Relaxed crystal structures

TlTe (I4/mcm), relaxed in r2SCAN:
{"group": "I4/mcm", "cell": {"a": 8.629, "c": 7.386}, "sites": [["Tl", "4a", 0, 0, 0.25], ["Tl", "4b", 0, 0.5, 0.25], ["Te", "8h", 0.1842, 0.6842, 0]]}

RbTlTe2 (I4/mcm), relaxed in r2SCAN:
{"group": "I4/mcm", "cell": {"a": 8.955, "c": 7.589}, "sites": [["Rb", "4a", 0, 0, 0.25], ["Tl", "4b", 0, 0.5, 0.25], ["Te", "8h", 0.1739, 0.6739, 0]]}
